Relaxed structures: amorphous SiO2/HfO2 with an oxide layer of 50% Al and 50% Sr

Each slab has the added oxide between SiO2 below and HfO2 above. Learned potentials melted, quenched and relaxed it. DFT then relaxed only its middle, for up to 12 steps.

A slab (Al4Hf24O106Si24Sr4), relaxed in r2SCAN:
162
Lattice="10.5 0 0 0 10.5 0 0 0 29" pbc="T T F"
O 1.267 0.123 5.432
O 0.49 7.967 5.537
O 6.557 0.323 5.627
O 2.345 2.781 5.604
O 3.813 0.568 5.744
O 9.202 10.196 5.673
O 9.549 5.747 5.925
O 5.148 8.707 6.033
Si 0.176 9.542 6.004
Si 2.338 1.19 6.062
O 1.743 5.409 6.09
O 7.135 4.186 6.25
O 4.388 4.452 6.317
Si 0.481 6.482 6.322
O 7.004 6.656 6.346
Si 5.132 10.328 6.29
Si 2.765 4.144 6.459
Si 8.097 5.47 6.626
Si 7.849 10.387 6.557
Si 6.256 7.944 6.965
Si 5.749 4.013 7.141
O 7.51 8.94 7.228
O 1.971 1.234 7.645
O 0.181 9.492 7.619
O 5.652 2.505 7.695
O 7.8 0.941 7.819
O 5.297 0.058 7.915
O 0.517 6.892 7.896
O 2.685 3.723 8.03
O 8.501 5.274 8.201
O 5.387 7.601 8.295
Si 6.307 1.23 8.466
O 5.978 4.854 8.531
Si 0.326 8.301 8.687
Si 2.272 2.344 8.775
Si 5.723 6.298 9.315
Si 8.691 6.356 9.463
O 9.468 7.835 9.457
O 1.609 8.758 9.52
O 3.603 1.921 9.643
O 7.198 6.857 9.833
O 1.07 2.248 9.879
O 6.059 1.213 10.055
O 4.14 9.833 10.297
Si 4.508 0.918 10.53
O 4.902 6.124 10.645
O 9.242 5.547 10.712
Si 2.61 9.308 10.659
O 1.988 0.18 11.248
Si 1.347 1.711 11.432
O 2.867 7.975 11.499
Sr 6.452 8.497 11.808
O 4.371 1.267 12.106
O 2.243 2.91 12.098
Si 9.201 5.436 12.333
Sr 4.781 4.465 12.383
O 2.336 5.499 12.512
O 6.904 0.084 12.617
O 0.277 1.403 12.597
O 10.184 4.244 12.652
Si 2.67 7.044 12.79
Al 1.338 4.143 13.05
O 7.734 5.204 12.965
O 9.708 6.878 12.972
O 6.789 2.73 13.329
O 4.254 9.407 13.378
Si 4.098 0.513 13.538
O 4.068 6.905 13.624
O 1.579 7.877 13.654
Si 6.788 1.161 13.755
Al 1.092 1.504 14.15
Si 0.23 7.167 14.208
O 6.315 8.031 14.212
O 2.723 0.855 14.281
Al 7.426 4.056 14.278
Si 4.752 8.191 14.393
O 5.268 1.02 14.547
O 1.261 3.215 14.615
O 0.733 5.753 14.802
O 5.893 4.775 14.883
O 7.806 0.952 14.998
O 10.061 8.218 15.232
O 0.212 0.731 15.447
O 8.527 3.651 15.589
O 3.347 4.558 15.863
O 4.214 8.384 15.898
Si 4.95 4.671 16.15
Sr 7.683 8.085 16.09
Hf 1.238 4.462 16.246
Al 0.147 9.598 16.159
Hf 8.988 1.712 16.323
Sr 3.817 1.138 16.788
O 9.158 10.022 17.03
O 10.413 3.035 17.221
O 5.188 3.378 17.171
O 1.53 9.226 17.156
O 10.38 5.701 17.325
O 4.911 5.923 17.289
O 7.605 6.038 17.564
O 2.308 2.978 17.683
Hf 3.507 7.807 17.697
O 2.291 6.06 17.771
O 7.889 2.508 17.861
Hf 8.826 4.443 17.874
O 6.806 9.56 17.878
Hf 3.55 4.456 18.337
O 3.648 9.701 18.395
O 5.042 1.251 18.944
Hf 8.667 9.693 18.974
O 10.328 0.651 19.052
Hf 6.376 6.216 19.139
O 4.971 7.718 19.086
O 10.247 8.249 19.113
Hf 1.444 9.742 19.149
Hf 0.866 2.589 19.181
Hf 6.337 2.686 19.165
Hf 0.697 6.329 19.164
Hf 5.542 9.805 19.312
O 10.205 4.398 19.438
O 5.112 4.443 19.533
O 7.596 4.468 19.62
O 2.232 7.831 19.612
O 2.224 1.055 19.701
O 7.57 7.956 19.73
O 7.492 0.741 19.766
O 2.19 4.408 19.766
O 1.056 2.674 21.324
O 6.302 2.68 21.329
O 1.048 6.178 21.328
O 6.3 6.174 21.314
O 1.049 9.668 21.329
O 6.303 9.669 21.322
O 3.58 2.672 21.523
O 8.829 2.676 21.517
O 3.574 6.174 21.516
O 8.827 6.176 21.526
O 3.577 9.672 21.517
O 8.828 9.677 21.53
Hf 2.465 0.922 21.808
Hf 7.716 0.926 21.813
Hf 2.464 4.423 21.807
Hf 7.713 4.427 21.808
Hf 2.459 7.923 21.811
Hf 7.715 7.925 21.808
Hf 5.048 2.674 22.912
Hf 10.3 2.676 22.906
Hf 5.05 6.173 22.899
Hf 10.298 6.175 22.915
Hf 5.048 9.671 22.905
Hf 10.3 9.675 22.916
O 1.093 0.925 23.279
O 3.902 0.921 23.336
O 6.342 0.923 23.28
O 9.153 0.932 23.341
O 1.093 4.427 23.279
O 3.902 4.425 23.333
O 6.342 4.43 23.28
O 9.151 4.424 23.336
O 1.092 7.926 23.289
O 3.901 7.923 23.332
O 6.341 7.92 23.275
O 9.15 7.926 23.341

A slab (Al4Hf24O106Si24Sr4), relaxed in r2SCAN:
162
Lattice="10.5 0 0 0 10.5 0 0 0 29" pbc="T T F"
O 7.506 3.908 5.275
O 5.923 6.235 5.465
O 10.264 2.8 5.552
Si 6.281 4.722 6.036
Si 8.931 3.667 6.061
O 4.933 3.802 6.108
O 3.517 6.931 6.094
O 5.306 8.948 6.107
O 1.143 0.468 6.183
O 2.437 2.69 6.189
Si 5.055 7.336 6.33
O 4.754 1.205 6.4
O 9.44 5.187 6.371
Si 0.943 2.064 6.468
O 1.452 8.335 6.589
Si 3.985 2.627 6.737
O 1.377 5.684 6.914
Si 2.263 7.018 7.097
Si 4.836 10.209 7.065
Si 1.723 9.815 7.167
O 8.547 2.899 7.444
O 6.855 5.044 7.525
O 3.308 9.922 7.493
Si 10.419 5.594 7.592
O 5.298 7.05 7.918
O 0.447 2.175 8.037
O 3.798 2.827 8.342
O 10.167 6.987 8.369
O 5.816 10.239 8.371
Si 6.586 6.3 8.51
Si 9.658 3 8.623
O 7.691 7.498 8.575
O 1.031 9.946 8.589
O 2.628 7.058 8.677
O 10.247 4.505 8.775
O 6.129 2.114 9.544
Si 9.079 7.502 9.476
Si 5.697 0.542 9.77
Si 4.516 2.558 9.771
O 9.579 8.952 9.989
O 9.23 2.428 10.062
O 6.192 5.993 10.103
Si 0.585 9.585 10.053
O 4.16 0.956 10.187
Si 2.739 7.455 10.189
O 4.295 7.823 10.535
O 1.662 8.54 10.623
O 4.239 3.684 10.811
O 8.939 6.593 10.839
O 6.449 10.203 10.91
O 0.705 0.37 10.972
O 2.372 6.22 11.195
Si 5.448 6.904 11.226
Si 9.278 2.823 11.622
O 9.834 4.338 11.798
O 6.443 7.879 12.085
Si 9.169 5.762 12.223
O 7.775 2.743 12.255
Si 6.428 9.514 12.366
Si 0.964 0.847 12.491
O 4.612 6.113 12.479
O 10.16 1.888 12.605
Si 2.992 6.54 12.646
O 2.292 1.593 12.858
Sr 3.494 3.517 12.896
O 7.727 5.296 12.98
O 2.933 8.116 13.005
O 4.961 9.8 13.144
O 10.067 6.487 13.342
O 7.452 10.136 13.375
Si 7.429 3.732 13.497
O 0.556 10.149 13.54
O 2.255 5.622 13.736
O 5.92 3.529 14.017
Si 3.838 9.02 14.015
Sr 9.099 0.754 14.626
Al 0.79 6.267 14.57
O 8.536 3.361 14.673
Sr 5.53 1.123 14.84
Sr 5.816 6.113 14.842
O 2.996 10.119 14.844
Al 1.323 9.544 14.992
O 4.391 8.037 15.166
O 1.505 7.753 15.324
Al 9.036 4.48 15.926
O 0.146 5.239 15.872
O 7.276 0.398 16.096
O 7.638 5.482 16.18
O 3.789 5.767 16.196
Al 3.033 7.404 16.32
O 0.33 10.202 16.251
O 3.124 8.729 17.586
O 9.202 3.98 17.651
O 2.058 6.538 17.827
O 5.418 1.349 17.873
O 9.176 1.415 17.902
O 2.178 3.936 17.858
O 5.675 4.062 17.861
Hf 7.353 0.273 17.976
O 5.671 6.572 17.965
O 2.174 0.96 18.13
Hf 3.934 5.13 18.078
Hf 0.488 5.196 18.096
O 9.264 6.475 18.08
Hf 0.209 0.108 18.163
Hf 7.358 5.399 18.157
O 5.91 9.399 18.437
Hf 3.991 10.434 18.45
O 8.798 9.416 18.487
O 0.638 8.999 19.305
Hf 2.152 2.599 19.437
Hf 5.649 2.717 19.435
Hf 9.146 2.737 19.444
Hf 2.267 7.833 19.412
Hf 5.521 7.803 19.508
Hf 9.374 7.806 19.487
O 0.384 3.824 19.616
O 7.463 3.933 19.64
O 3.893 3.734 19.682
O 3.887 6.466 19.831
O 0.344 1.321 19.935
O 7.366 1.356 19.856
O 0.54 6.515 19.915
O 7.422 6.881 19.869
O 3.948 1.277 19.99
O 3.847 9.076 19.954
O 2.172 2.467 21.597
O 5.672 2.471 21.597
O 9.173 2.466 21.599
O 2.171 7.714 21.581
O 5.668 7.718 21.581
O 9.175 7.715 21.585
O 2.172 5.185 21.782
O 5.673 5.189 21.784
O 9.176 5.185 21.78
O 2.171 10.44 21.789
O 5.673 10.443 21.792
O 9.171 10.439 21.788
Hf 0.422 1.054 22.08
Hf 3.922 1.053 22.079
Hf 7.423 1.055 22.082
Hf 0.424 6.302 22.063
Hf 3.922 6.301 22.063
Hf 7.425 6.301 22.061
Hf 2.172 3.717 23.18
Hf 5.674 3.719 23.179
Hf 9.174 3.719 23.179
Hf 2.171 8.96 23.171
Hf 5.671 8.961 23.171
Hf 9.171 8.963 23.172
O 0.425 7.665 23.54
O 3.92 7.664 23.538
O 7.42 7.667 23.534
O 0.425 2.42 23.556
O 3.923 2.419 23.555
O 7.423 2.422 23.556
O 0.422 4.864 23.598
O 3.921 4.862 23.596
O 7.425 4.864 23.594
O 0.42 10.107 23.602
O 3.92 10.105 23.6
O 7.423 10.107 23.604

A slab (Al4Hf24O106Si24Sr4), relaxed in r2SCAN:
162
Lattice="10.5 0 0 0 10.5 0 0 0 29" pbc="T T F"
O 0.204 5.249 5.385
O 2.096 7.242 5.518
O 9.776 2.42 5.64
O 10 7.893 5.741
O 7.37 8.236 5.723
O 7.091 1.838 5.785
O 8.949 10.359 5.849
O 4.869 7.239 5.854
Si 0.604 6.722 6.006
Si 10.411 3.842 6.222
Si 8.625 1.405 6.272
Si 8.78 8.806 6.322
O 4.255 3.054 6.39
Si 3.409 7.758 6.363
O 3.461 9.398 6.388
Si 6.324 7.329 6.576
Si 5.748 2.313 6.673
O 1.421 3.504 6.805
O 7.015 5.874 6.765
O 9.135 4.276 7.135
O 5.224 0.851 7.194
Si 2.862 2.906 7.312
Si 3.783 0.12 7.419
O 2.651 1.291 7.381
O 6.499 3.457 7.545
Si 7.624 4.631 7.589
O 0.657 6.54 7.623
O 3.221 7.095 7.841
O 8.755 1.414 7.915
O 6.136 8.044 8.04
O 8.639 8.682 7.97
Si 1.826 6.92 8.664
O 3.176 3.6 8.77
Si 7.291 8.768 8.93
O 3.758 9.966 8.88
O 7.843 4.937 9.153
O 7.026 10.352 9.177
O 1.712 8.412 9.296
Si 8.097 1.139 9.387
O 2.133 5.759 9.754
O 7.2 2.25 10.03
Si 3.225 4.601 10.035
Si 2.902 9.19 10.072
O 9.254 0.566 10.402
O 4.709 5.226 10.369
O 6.8 8.165 10.366
O 8.866 6.798 10.474
Si 8.38 5.246 10.595
O 4.08 8.263 10.722
Sr 5.377 1.097 10.874
O 2.875 3.693 11.327
O 9.662 4.507 11.283
O 2.299 10.033 11.322
O 0.723 7.429 11.356
Si 5.569 8.245 11.406
O 7.131 4.991 11.594
Si 5.592 5.392 11.746
Si 9.667 7.515 11.676
Si 9.203 0.094 11.962
O 9.053 8.952 12.004
O 5.598 6.914 12.323
O 5.753 9.506 12.37
O 0.151 0.406 12.645
O 7.887 0.644 12.726
Si 3.673 3.395 12.721
O 4.458 2.044 12.789
Si 10.134 4.993 12.773
Al 1.701 7.122 12.762
O 4.904 4.518 12.902
Si 1.575 10.116 12.862
O 1.187 5.395 12.952
O 9.412 6.511 13.014
O 1.228 8.644 13.519
O 3.082 6.599 13.71
Al 6.714 10.214 13.691
O 9.697 3.906 13.839
O 2.565 0.33 13.858
O 2.775 3.743 14.023
Si 2.453 5.291 14.554
O 5.446 0.227 14.787
O 7.75 9.42 14.943
Al 3.701 0.191 15.183
Sr 4.891 7.384 15.306
Sr 9.869 7.75 15.341
Sr 5.131 3.112 15.406
Hf 8.673 3.584 15.463
O 1.158 5.611 15.513
O 7.395 4.977 15.632
O 7.625 1.935 15.683
O 3.57 5.303 15.831
O 3.356 9.182 16.087
Al 7.605 0.124 16.186
O 3.436 1.596 16.243
O 8.985 0.456 17.317
O 8.919 6.851 17.314
O 8.949 3.679 17.441
Hf 2.115 5.485 17.414
O 6.124 6.988 17.422
O 0.955 7.402 17.43
O 6.431 0.428 17.499
O 1.05 3.609 17.466
O 1.377 0.212 17.704
O 6.328 3.566 17.66
Hf 7.521 5.538 17.756
Hf 2.358 8.844 17.825
Hf 2.386 2.083 17.872
Hf 7.763 2.017 18.053
O 3.433 4.041 18.215
O 3.392 6.928 18.165
O 3.995 9.221 18.919
Hf 10.088 7.21 19.038
Hf 10.279 0.117 19.068
O 4.008 1.706 19.05
Hf 10.315 3.76 19.14
Hf 5.143 7.372 19.096
Hf 5.346 0.129 19.165
Hf 5.049 3.55 19.187
O 9.22 8.967 19.18
O 9.188 1.967 19.414
O 8.942 5.389 19.352
O 1.088 5.463 19.407
O 6.087 5.457 19.518
O 1.195 2.059 19.606
O 1.208 8.939 19.6
O 6.382 8.921 19.647
O 6.468 1.942 19.652
O 10.479 0.204 21.249
O 10.479 3.702 21.247
O 5.229 7.202 21.248
O 10.478 7.208 21.248
O 5.228 0.203 21.25
O 5.228 3.703 21.252
O 2.507 0.207 21.444
O 7.757 0.2 21.449
O 2.507 3.706 21.446
O 7.755 3.699 21.446
O 2.506 7.208 21.441
O 7.756 7.204 21.447
Hf 6.641 1.95 21.735
Hf 1.393 1.956 21.732
Hf 1.392 5.458 21.729
Hf 6.642 5.452 21.734
Hf 1.389 8.957 21.73
Hf 6.642 8.953 21.735
Hf 3.976 0.204 22.835
Hf 9.229 0.202 22.837
Hf 3.978 3.705 22.837
Hf 9.229 3.701 22.833
Hf 3.976 7.206 22.832
Hf 9.229 7.205 22.835
O 0.024 1.956 23.205
O 5.273 1.953 23.209
O 0.025 5.457 23.202
O 5.275 5.457 23.208
O 0.02 8.957 23.205
O 5.267 8.953 23.203
O 2.831 1.957 23.261
O 8.082 1.953 23.262
O 2.832 5.457 23.256
O 8.084 5.452 23.257
O 2.825 8.957 23.26
O 8.077 8.953 23.268

A slab (Al4Hf24O106Si24Sr4), relaxed in r2SCAN:
162
Lattice="10.5 0 0 0 10.5 0 0 0 29" pbc="T T F"
O 7.592 0.254 5.362
O 5.003 0.852 5.353
O 8.409 8.034 5.367
O 2.281 0.068 5.639
O 10.147 10.115 5.588
O 7.334 5.437 5.74
O 4.732 4.597 5.802
O 6.743 2.852 5.908
Si 8.635 9.6 5.89
Si 6.46 1.243 6.023
O 3.147 2.494 6.106
O 2.041 4.934 6.076
Si 3.574 0.929 6.151
O 9.927 5.965 6.173
Si 8.407 6.592 6.198
Si 6.264 4.363 6.358
Si 3.355 4.049 6.491
Si 0.918 10.482 6.537
Si 0.693 5.272 6.944
O 0.814 1.424 7.259
O 8.428 9.501 7.499
O 3.861 0.274 7.627
O 6.341 0.931 7.615
O 0.218 3.897 7.608
O 7.872 6.981 7.69
O 0.94 9.397 7.741
O 5.873 8.886 7.806
O 6.105 4.55 7.989
O 3.555 4.084 8.116
O 1.153 6.205 8.171
Si 7.405 8.448 8.195
Si 0.314 2.493 8.35
Si 5.293 10.36 8.267
O 9.287 2.164 8.743
Si 4.897 4.13 9.03
Si 1.211 9.095 9.315
O 1.492 2.446 9.419
Si 0.734 6.19 9.755
O 7.698 8.742 9.762
O 2.501 9.906 9.792
O 5.109 10.343 9.854
O 4.677 5.483 10.045
O 1.442 7.638 10.026
O 10.34 9.649 9.956
O 5.274 3.008 10.088
O 9.659 6.437 10.227
Si 8.994 2.039 10.405
O 1.188 4.799 10.475
Si 8.896 9.481 10.59
Si 3.84 9.648 10.649
O 7.746 2.956 10.813
Si 1.309 3.188 10.844
O 4.23 8.078 10.752
O 8.506 0.531 10.917
O 10.29 2.615 11.237
Si 4.347 6.531 11.252
Si 6.259 2.963 11.423
O 2.529 2.743 11.758
Si 9.357 6.873 11.793
O 8.946 8.489 11.899
O 2.977 6.105 12.016
O 3.732 10.433 12.021
O 5.65 1.696 12.163
O 5.585 6.655 12.349
Al 3.802 1.662 12.376
O 6.25 4.18 12.53
O 8.149 6.073 12.508
O 0.273 6.608 12.487
Si 6.668 5.669 13.087
Si 1.8 6.577 13.055
Sr 6.347 9.747 13.115
O 2.136 8.109 13.432
O 3.826 1.875 14.054
O 1.733 5.609 14.322
O 4.456 9.169 14.431
O 6.61 5.718 14.713
Si 2.882 8.819 14.686
Al 4.176 0.423 15.036
O 2.363 10.292 14.986
O 6.104 0.481 15.162
Sr 5.465 3.077 15.486
Sr 1.538 1.933 15.772
O 7.213 8.337 15.809
O 9.697 1.476 15.921
O 2.811 7.809 15.964
Hf 2.139 5.96 16.246
O 3.6 4.647 16.319
Al 6.776 6.702 16.275
Al 6.681 9.907 16.436
O 3.941 1.349 16.459
O 0.408 5.991 17.318
O 8.002 6.13 17.521
O 5.508 6.668 17.539
Sr 9.494 8.28 17.466
O 5.469 9.777 17.738
O 0.296 10.225 17.729
O 7.917 10.331 17.657
Hf 9.472 1.306 17.784
O 0.215 3.127 17.793
O 5.399 2.985 17.965
O 8.135 3.069 17.965
O 2.956 6.427 18.136
O 2.843 2.91 18.183
Hf 9.437 4.658 18.236
O 2.98 9.914 18.193
Hf 4.08 1.197 18.398
Hf 4.096 4.565 18.362
Hf 4.117 8.22 18.351
Hf 6.823 6.521 19.442
O 0.409 8.135 19.407
Hf 1.355 10.005 19.436
Hf 6.811 2.929 19.483
Hf 6.874 9.983 19.498
O 0.275 1.288 19.65
Hf 1.383 2.946 19.563
O 5.652 4.847 19.634
Hf 1.468 6.499 19.585
O 5.624 1.137 19.688
O 0.288 4.806 19.739
O 5.554 8.168 19.722
O 8.07 8.22 19.787
O 8.084 1.194 19.936
O 8.165 4.816 19.905
O 2.783 1.212 20.009
O 2.86 4.705 19.99
O 2.89 8.129 19.996
O 1.708 2.972 21.61
O 6.957 2.975 21.621
O 1.705 6.476 21.614
O 6.952 6.478 21.627
O 1.703 9.967 21.61
O 6.951 9.971 21.623
O 4.237 2.971 21.811
O 9.484 2.973 21.815
O 4.235 6.471 21.808
O 9.481 6.473 21.815
O 4.232 9.969 21.816
O 9.48 9.969 21.819
Hf 3.123 1.22 22.093
Hf 8.371 1.221 22.105
Hf 3.121 4.721 22.093
Hf 8.369 4.722 22.108
Hf 3.118 8.219 22.096
Hf 8.365 8.221 22.109
Hf 0.461 2.969 23.198
Hf 5.706 2.97 23.205
Hf 0.456 6.47 23.201
Hf 5.701 6.47 23.208
Hf 0.46 9.967 23.2
Hf 5.705 9.969 23.208
O 1.754 1.217 23.564
O 4.559 1.222 23.627
O 7.001 1.222 23.576
O 9.814 1.221 23.628
O 1.754 4.716 23.567
O 4.558 4.723 23.625
O 7.001 4.718 23.582
O 9.813 4.723 23.629
O 1.754 8.223 23.574
O 4.558 8.217 23.627
O 7.001 8.225 23.588
O 9.812 8.218 23.632

A slab (Al4Hf24O106Si24Sr4), relaxed in r2SCAN:
162
Lattice="10.5 0 0 0 10.5 0 0 0 29" pbc="T T F"
O 1.678 7.81 5.358
O 2.26 10.498 5.59
O 1.025 2.388 5.8
O 9.948 6.637 5.823
O 1.518 5.007 5.856
O 4.038 8.484 6.01
O 7.526 5.428 6.129
Si 1.042 6.544 6.139
Si 2.509 8.99 6.116
Si 2.102 1.363 6.466
O 3.497 2.172 6.456
O 5.747 3.474 6.53
O 9.637 4.157 6.549
O 5.216 6.1 6.49
O 5.687 0.768 6.616
Si 0.705 3.779 6.575
Si 9.001 5.64 6.677
Si 6.244 4.941 6.976
Si 4.938 7.596 7.018
Si 4.978 2.168 7.07
O 6.199 8.6 7.29
O 1.365 6.654 7.738
O 2.074 9.091 7.668
Si 6.011 10.142 7.757
O 1.629 1.094 8.014
O 0.963 3.523 8.177
O 8.922 6.267 8.169
O 7.383 0.137 8.425
O 4.189 7.248 8.386
O 9.574 1.588 8.474
O 6.573 4.87 8.583
O 4.911 2.234 8.713
Si 1.471 7.997 8.664
Si 0.591 2.062 8.818
O 4.709 10.22 8.783
O 10.448 8.305 9.091
Si 9.059 7.449 9.24
Si 8.236 1.189 9.293
O 7.432 2.569 9.446
Si 4.575 1 9.76
Si 6.95 4.025 9.903
Si 3.903 7.266 10.019
O 2.342 7.881 10.027
O 7.985 7.938 10.211
O 0.837 2.065 10.385
O 3.126 0.893 10.475
O 8.217 4.74 10.627
O 3.847 5.785 10.634
O 8.728 0.695 10.739
O 5.699 0.939 10.891
O 5.687 3.957 10.892
O 3.041 3.398 11.031
O 4.833 8.138 11.005
Si 2.227 2.037 11.242
Si 4.232 4.431 11.442
Si 8.919 4.584 12.082
Sr 0.967 9.503 12.085
Si 8.813 1.373 12.222
O 9.28 2.975 12.291
O 10.031 5.724 12.307
Si 5.87 0.783 12.51
O 1.752 1.509 12.647
Si 5.202 8.264 12.628
O 7.306 1.472 12.83
O 5.917 9.706 12.855
O 4.28 4.428 13.04
O 6.392 7.187 13.011
O 9.723 0.394 13.079
O 7.768 4.861 13.248
O 4.686 1.535 13.25
O 3.833 8.147 13.447
O 1.083 7.474 13.639
Si 7.438 6.337 13.923
Si 0.01 6.239 13.97
Al 4.275 2.993 14.072
O 0.475 4.592 14.221
O 8.928 6.963 14.222
Al 1.526 1.282 14.4
O 1.825 10.02 14.357
Al 2.458 8.376 14.556
O 2.681 2.692 14.86
Sr 8.694 3.028 14.986
Sr 9.149 9.851 15.239
O 6.685 6.004 15.33
O 5.369 3.291 15.417
O 0.187 1.531 15.541
O 7.56 1.103 15.716
Hf 1.815 4.624 15.738
O 3.644 5.45 15.67
O 0.406 6.368 15.744
Al 5.338 4.964 15.771
O 2.84 7.997 16.199
Sr 3.801 1.585 16.979
O 1.521 3.28 17.189
O 8.832 7.97 17.378
O 1.84 0.371 17.509
O 8.99 2.749 17.451
O 5.465 5.396 17.509
Hf 3.749 6.891 17.515
O 5.555 7.942 17.464
O 9.156 0.14 17.568
O 5.639 0.252 17.583
Hf 7.401 1.29 17.633
O 8.835 5.421 17.554
O 1.916 5.726 17.635
Hf 0.238 1.605 17.702
Hf 10.471 6.683 17.696
Hf 7.192 6.808 17.91
O 6.897 3.003 18.771
O 3.697 3.147 18.808
O 0.425 8.306 18.821
O 3.52 8.304 18.934
Hf 8.903 4.061 19.044
Hf 5.415 9.431 19.017
Hf 1.943 4.218 19.07
Hf 9.028 9.345 19.087
Hf 2.01 9.681 19.087
Hf 5.327 4.206 19.174
O 0.235 3 19.298
O 7.235 8.227 19.334
O 7.361 0.233 19.507
O 0.098 5.53 19.466
O 7.186 5.502 19.545
O 3.713 5.598 19.541
O 3.752 0.232 19.569
O 0.199 0.288 19.557
O 1.962 4.362 21.196
O 5.464 4.362 21.198
O 8.964 4.364 21.2
O 1.964 9.612 21.185
O 5.461 9.615 21.186
O 8.964 9.618 21.184
O 1.963 1.639 21.38
O 5.463 1.639 21.384
O 8.963 1.643 21.381
O 1.964 6.886 21.391
O 5.464 6.887 21.389
O 8.964 6.889 21.38
Hf 0.212 0.524 21.667
Hf 3.712 0.522 21.666
Hf 7.213 0.525 21.666
Hf 0.212 5.772 21.68
Hf 3.713 5.772 21.681
Hf 7.214 5.771 21.682
Hf 1.963 3.104 22.776
Hf 5.463 3.104 22.778
Hf 8.964 3.105 22.779
Hf 1.964 8.361 22.772
Hf 5.464 8.361 22.772
Hf 8.964 8.359 22.767
O 0.212 9.65 23.138
O 3.711 9.652 23.139
O 7.21 9.651 23.135
O 0.213 1.955 23.198
O 3.711 1.956 23.196
O 7.213 1.956 23.2
O 0.214 4.398 23.152
O 3.712 4.398 23.151
O 7.212 4.397 23.154
O 0.209 7.21 23.202
O 3.714 7.211 23.205
O 7.217 7.212 23.202

A slab (Al4Hf24O106Si24Sr4), relaxed in r2SCAN:
162
Lattice="10.5 0 0 0 10.5 0 0 0 29" pbc="T T F"
O 0.426 2.668 5.247
O 5.72 2.302 5.312
O 3.056 2.138 5.369
O 8.345 2.953 5.399
O 6.562 4.777 5.878
Si 6.883 3.196 6.007
Si 9.728 3.36 6.107
Si 4.426 1.811 6.16
Si 1.737 2.535 6.203
O 10.031 4.957 6.232
O 4.343 6.039 6.202
O 3.531 8.483 6.28
O 1.696 6.511 6.381
O 4.562 0.267 6.536
Si 3.181 6.99 6.782
Si 5.746 5.693 6.926
O 1.871 3.975 6.971
Si 0.891 5.282 7.072
O 1.403 1.349 7.279
O 6.633 6.939 7.414
Si 4.098 9.515 7.403
O 4.299 2.592 7.583
O 6.863 2.815 7.602
O 9.836 2.84 7.662
O 9.449 0.381 8.136
Si 0.095 1.511 8.234
O 5.412 4.876 8.288
O 5.341 8.984 8.292
Si 5.512 3.273 8.402
O 3.284 7.019 8.416
O 7.892 8.933 8.464
O 0.522 5.616 8.611
Si 6.588 8.017 8.618
O 2.936 9.624 8.555
Si 8.478 10.215 9.277
Si 2.875 8.24 9.43
O 0.596 1.718 9.717
O 7.29 0.756 9.763
O 5.488 2.734 9.871
O 1.482 7.694 10.034
Si 1.002 6.116 10.082
O 6.528 7.213 10.057
Si 6.14 1.478 10.62
O 3.984 8.469 10.583
O 2.217 5.179 10.692
O 9.136 9.721 10.67
O 4.856 0.539 10.97
O 10.226 6.078 11.069
Si 0.847 1.647 11.31
O 2.434 2.051 11.54
Si 4.765 9.543 11.509
Si 6.673 7.559 11.643
O 0.818 0.062 11.747
O 6.353 9.154 11.665
O 4.67 4.513 11.851
O 6.62 2.294 11.956
Si 3.129 5.083 12.033
O 10.34 2.536 12.12
Si 9.939 9.8 12.116
O 8.049 7.022 12.256
Si 9.68 6.8 12.411
O 3.07 6.59 12.644
O 10.328 8.272 12.572
Si 5.603 3.417 12.712
O 5.582 7.062 12.81
O 4.042 9.222 12.934
Si 2.873 2.441 13.025
O 2.52 4.077 13.198
O 4.473 2.421 13.335
Si 4.096 7.633 13.332
O 9.176 10.432 13.38
Sr 8.608 2.356 13.585
O 6.603 4.067 13.749
O 9.943 5.95 13.724
O 2.211 1.599 14.191
O 3.928 7.535 14.913
Sr 6.557 6.051 14.996
Al 10.199 5.625 15.417
Al 2.522 0.509 15.535
O 10.495 3.881 15.544
O 1.862 9.367 15.535
Sr 9.876 9.543 15.621
Sr 2.855 3.932 15.826
O 1.227 6.481 16.046
Al 2.527 7.796 15.951
O 4.125 0.92 16.134
O 8.699 6.301 16.131
O 8.798 1.414 16.202
O 4.69 5.395 16.332
Al 10.259 2.398 16.375
O 1.27 1.423 16.5
O 3.013 7.579 17.688
O 6.468 7.489 17.815
O 10.056 7.74 17.94
O 6.612 10.252 17.925
Hf 4.748 0.854 17.973
O 10.146 2.458 18.116
O 2.741 5.016 18.067
O 6.738 5.021 18.051
O 10.061 5.161 18.135
Hf 4.864 6.148 18.076
O 2.89 10.259 18.148
O 10.025 10.419 18.143
Hf 8.321 6.422 18.152
Hf 8.2 1.117 18.291
Hf 1.19 6.427 18.288
O 6.223 2.242 18.385
O 3.316 2.27 18.521
Hf 1.347 1.126 18.586
Hf 6.48 8.89 19.471
Hf 6.688 3.793 19.589
Hf 10.017 3.802 19.637
Hf 3.071 8.875 19.572
Hf 9.991 8.988 19.57
O 8.325 2.572 19.74
Hf 2.861 3.838 19.653
O 4.735 7.714 19.68
O 8.235 7.833 19.689
O 1.323 7.816 19.757
O 4.776 4.774 19.877
O 4.793 10.31 19.945
O 1.238 2.607 19.976
O 8.23 10.35 19.999
O 8.311 5.111 20.057
O 1.227 5.153 20.086
O 1.23 10.307 20.115
O 3.015 3.924 21.719
O 6.522 3.922 21.723
O 10.012 3.924 21.722
O 3.013 9.176 21.713
O 6.517 9.171 21.714
O 10.012 9.175 21.712
O 3.016 1.202 21.908
O 6.515 1.199 21.904
O 10.012 1.202 21.906
O 3.012 6.448 21.916
O 6.515 6.448 21.915
O 10.01 6.449 21.914
Hf 1.262 0.088 22.192
Hf 4.764 0.085 22.196
Hf 8.263 0.082 22.192
Hf 1.26 5.335 22.205
Hf 4.763 5.336 22.206
Hf 8.262 5.331 22.209
Hf 3.015 2.671 23.301
Hf 6.516 2.664 23.302
Hf 10.012 2.667 23.302
Hf 3.01 7.924 23.299
Hf 6.513 7.921 23.301
Hf 10.011 7.923 23.298
O 1.263 1.52 23.721
O 4.768 1.52 23.724
O 8.261 1.515 23.722
O 1.265 3.962 23.676
O 4.762 3.962 23.676
O 8.264 3.959 23.684
O 1.26 6.774 23.729
O 4.763 6.776 23.728
O 8.261 6.772 23.732
O 1.26 9.215 23.665
O 4.759 9.216 23.671
O 8.263 9.214 23.67
